Relaxed structures: Fm-3m ZrN(100) on P21/m HfTe3(001)

9 cells of ZrN(100) on 4 of HfTe3(001), with [01-2] along [1-20]; the film is strained by +2.6% and −4.2% in the plane and +0.5% along its normal. The learned potential PET-MAD placed the film on the substrate, for up to three pairs of terminations. DFT then relaxed up to 6 Å on each side of the interface, with the rest of the substrate held and the rest of the film rigid, and the same atoms of each slab alone.

The interface (16 Hf, 54 N, 48 Te and 54 Zr atoms), relaxed in r2SCAN+rVV10:
172
Lattice="7.8605 5.9016 0 -7.8605 5.9016 0 0 0 44.8" pbc="T T F"
Te 0.986 0.894 6.726
Te -2.944 6.796 6.726
Te 0.986 6.796 6.726
Te 4.917 6.796 6.726
Te -2.948 3.73 6.756
Te 0.982 3.73 6.756
Te 4.912 3.73 6.756
Te 0.982 9.632 6.756
Hf -0.981 2.304 8.407
Hf 2.949 2.304 8.407
Hf -0.981 8.206 8.407
Hf 2.949 8.206 8.407
Te -4.912 5.257 9.565
Te -0.982 5.257 9.565
Te 2.948 5.257 9.565
Te 6.879 5.257 9.565
Te -2.948 2.299 10.595
Te 0.983 2.299 10.595
Te -2.948 8.201 10.595
Te 0.983 8.201 10.595
Hf -6.878 5.257 11.744
Hf -2.948 5.257 11.744
Hf 0.983 5.257 11.744
Hf 4.913 5.257 11.744
Te -0.983 0.747 13.443
Te -4.913 3.837 13.389
Te -0.983 3.837 13.389
Te 2.948 3.837 13.389
Te -4.913 6.649 13.443
Te -0.983 6.649 13.443
Te 2.948 6.649 13.443
Te -0.983 9.739 13.389
Te -2.948 2.324 16.783
Te 0.983 2.324 16.783
Te -2.948 5.136 16.838
Te 0.983 5.136 16.838
Te 4.913 5.136 16.838
Te -2.948 8.226 16.783
Te 0.983 8.226 16.783
Te 0.983 11.037 16.838
Hf -4.913 3.716 18.483
Hf -0.983 3.716 18.483
Hf 2.948 3.716 18.483
Hf -0.983 9.618 18.483
Te 2.949 6.671 19.626
Te -0.972 0.771 19.651
Te -4.912 6.67 19.68
Te -0.992 6.668 19.65
Te -2.947 3.72 20.674
Te 0.983 3.713 20.674
Te 4.911 3.713 20.66
Te 0.985 9.621 20.66
Hf 0.995 6.667 21.732
Hf 4.901 6.672 21.733
Hf 0.966 0.765 21.783
Hf -2.93 6.672 21.782
Te -0.943 2.223 23.517
Te -5.019 5.202 23.516
Te -1.021 5.212 23.516
Te 2.865 5.22 23.49
Te 6.72 5.202 23.477
Te -4.804 8.137 23.516
Te -0.823 8.135 23.478
Te 3.029 8.118 23.491
Zr 2.951 6.676 26.356
Zr -0.547 1.448 26.48
Zr 5.585 4.724 26.52
Zr -5.774 5.36 26.523
Zr -1.41 6.002 26.477
N 0.78 6.355 26.544
N 5.123 6.997 26.544
Zr -4.044 7.992 26.523
Zr 0.318 8.628 26.52
N 1.619 1.751 26.569
Zr -3.167 3.386 26.553
N -0.979 3.725 26.59
Zr 1.21 4.065 26.553
N 3.412 4.356 26.59
N -3.577 5.7 26.568
N -1.884 8.332 26.581
N 2.492 8.996 26.59
N -0.073 10.923 26.58
N -0.549 1.432 28.722
N -3.164 3.397 28.716
N 1.206 4.054 28.716
N 5.576 4.706 28.723
N -5.777 5.358 28.744
N -1.408 6.019 28.72
N 2.951 6.676 28.68
N -4.041 7.994 28.744
N 0.327 8.646 28.723
Zr 1.633 1.751 28.834
Zr -0.979 3.725 28.837
Zr 3.394 4.389 28.833
Zr -3.591 5.7 28.834
Zr 0.779 6.357 28.826
Zr 5.123 6.995 28.826
Zr -1.859 8.315 28.831
Zr 2.508 8.963 28.833
Zr -0.099 10.939 28.831
Zr -0.542 1.43 31.104
N 1.641 1.758 31.104
Zr -3.162 3.397 31.104
N -0.979 3.725 31.104
Zr 1.205 4.053 31.104
N 3.388 4.381 31.104
Zr 5.572 4.709 31.104
Zr -5.783 5.365 31.104
N -3.599 5.692 31.104
Zr -1.416 6.02 31.104
N 0.768 6.348 31.104
Zr 2.951 6.676 31.104
N 5.135 7.004 31.104
Zr -4.036 7.987 31.104
N -1.852 8.315 31.104
Zr 0.331 8.643 31.104
N 2.515 8.971 31.104
N -0.106 10.938 31.104
N -0.542 1.43 33.405
Zr 1.641 1.758 33.405
N -3.162 3.397 33.405
Zr -0.979 3.725 33.405
N 1.205 4.053 33.405
Zr 3.388 4.381 33.405
N 5.572 4.709 33.405
N -5.783 5.365 33.405
Zr -3.599 5.692 33.405
N -1.416 6.02 33.405
Zr 0.768 6.348 33.405
N 2.951 6.676 33.405
Zr 5.135 7.004 33.405
N -4.036 7.987 33.405
Zr -1.852 8.315 33.405
N 0.331 8.643 33.405
Zr 2.515 8.971 33.405
Zr -0.106 10.938 33.405
Zr -0.543 1.43 35.689
N 1.642 1.757 35.721
Zr -3.164 3.397 35.689
N -0.978 3.724 35.721
Zr 1.203 4.053 35.689
N 3.389 4.38 35.721
Zr 5.57 4.709 35.689
Zr -5.784 5.364 35.689
N -3.598 5.691 35.721
Zr -1.417 6.02 35.689
N 0.768 6.347 35.721
Zr 2.95 6.676 35.689
N 5.136 7.003 35.721
Zr -4.037 7.988 35.689
N -1.852 8.314 35.721
Zr 0.33 8.643 35.689
N 2.515 8.97 35.721
N -0.105 10.937 35.721
Zr 1.641 1.758 37.882
Zr -0.979 3.725 37.882
Zr 3.388 4.381 37.882
Zr -3.599 5.693 37.882
Zr 0.768 6.348 37.882
Zr 5.135 7.004 37.882
Zr -1.852 8.316 37.882
Zr 2.515 8.971 37.882
Zr -0.105 10.938 37.882
N -0.54 1.429 38.092
N -3.161 3.397 38.092
N 1.206 4.052 38.092
N 5.573 4.708 38.092
N -5.781 5.364 38.092
N -1.414 6.019 38.092
N 2.953 6.675 38.092
N -4.034 7.987 38.092
N 0.333 8.642 38.092

The strained slab of Fm-3m ZrN(100) alone (54 N and 54 Zr atoms), relaxed in r2SCAN+rVV10:
108
Lattice="7.8605 5.9016 0 -7.8605 5.9016 0 0 0 25.6" pbc="T T F"
N 1.642 1.76 7.002
N -0.978 3.727 7.003
N 3.389 4.383 7.002
N -3.598 5.694 7.003
N 0.769 6.35 7.003
N 5.136 7.006 7.002
N -1.851 8.317 7.003
N 2.515 8.973 7.003
N -0.105 10.94 7.002
Zr -0.541 1.432 7.172
Zr -3.162 3.399 7.172
Zr 1.206 4.055 7.172
Zr 5.572 4.711 7.172
Zr -5.782 5.367 7.172
Zr -1.415 6.022 7.172
Zr 2.952 6.678 7.172
Zr -4.035 7.989 7.172
Zr 0.332 8.645 7.172
N -0.541 1.432 9.336
N -3.162 3.399 9.336
N 1.206 4.055 9.336
N 5.572 4.71 9.336
N -5.782 5.366 9.336
N -1.415 6.022 9.336
N 2.952 6.678 9.336
N -4.035 7.99 9.336
N 0.332 8.646 9.336
Zr 1.642 1.76 9.384
Zr -0.978 3.727 9.384
Zr 3.389 4.383 9.384
Zr -3.598 5.695 9.384
Zr 0.769 6.35 9.384
Zr 5.136 7.006 9.384
Zr -1.851 8.317 9.384
Zr 2.516 8.973 9.384
Zr -0.105 10.941 9.384
Zr -0.541 1.432 11.649
N 1.642 1.76 11.649
Zr -3.162 3.399 11.649
N -0.978 3.727 11.649
Zr 1.206 4.055 11.649
N 3.389 4.383 11.649
Zr 5.572 4.711 11.649
Zr -5.782 5.367 11.649
N -3.598 5.694 11.649
Zr -1.415 6.022 11.649
N 0.769 6.35 11.649
Zr 2.952 6.678 11.649
N 5.136 7.006 11.649
Zr -4.035 7.99 11.649
N -1.851 8.317 11.649
Zr 0.332 8.645 11.649
N 2.516 8.973 11.649
N -0.105 10.94 11.649
N -0.541 1.432 13.951
Zr 1.642 1.76 13.951
N -3.162 3.399 13.951
Zr -0.978 3.727 13.951
N 1.206 4.055 13.951
Zr 3.389 4.383 13.951
N 5.572 4.711 13.951
N -5.782 5.367 13.951
Zr -3.598 5.694 13.951
N -1.415 6.022 13.951
Zr 0.769 6.35 13.951
N 2.952 6.678 13.951
Zr 5.136 7.006 13.951
N -4.035 7.99 13.951
Zr -1.851 8.317 13.951
N 0.332 8.645 13.951
Zr 2.516 8.973 13.951
Zr -0.105 10.94 13.951
Zr -0.543 1.432 16.235
Zr -3.163 3.399 16.235
Zr 1.204 4.055 16.235
Zr 5.571 4.711 16.235
Zr -5.783 5.367 16.235
Zr -1.416 6.022 16.235
Zr 2.951 6.678 16.235
Zr -4.036 7.989 16.235
Zr 0.331 8.645 16.235
N 1.643 1.759 16.266
N -0.977 3.726 16.266
N 3.39 4.382 16.266
N -3.598 5.693 16.266
N 0.769 6.349 16.266
N 5.136 7.005 16.266
N -1.851 8.316 16.266
N 2.516 8.972 16.266
N -0.104 10.939 16.266
Zr 1.642 1.76 18.428
Zr -0.978 3.727 18.428
Zr 3.389 4.383 18.428
Zr -3.598 5.695 18.428
Zr 0.769 6.35 18.428
Zr 5.136 7.006 18.428
Zr -1.851 8.318 18.428
Zr 2.516 8.973 18.428
Zr -0.105 10.94 18.428
N -0.539 1.431 18.637
N -3.16 3.398 18.637
N 1.207 4.054 18.637
N 5.574 4.71 18.637
N -5.78 5.366 18.637
N -1.413 6.021 18.637
N 2.954 6.677 18.637
N -4.033 7.989 18.637
N 0.334 8.644 18.637
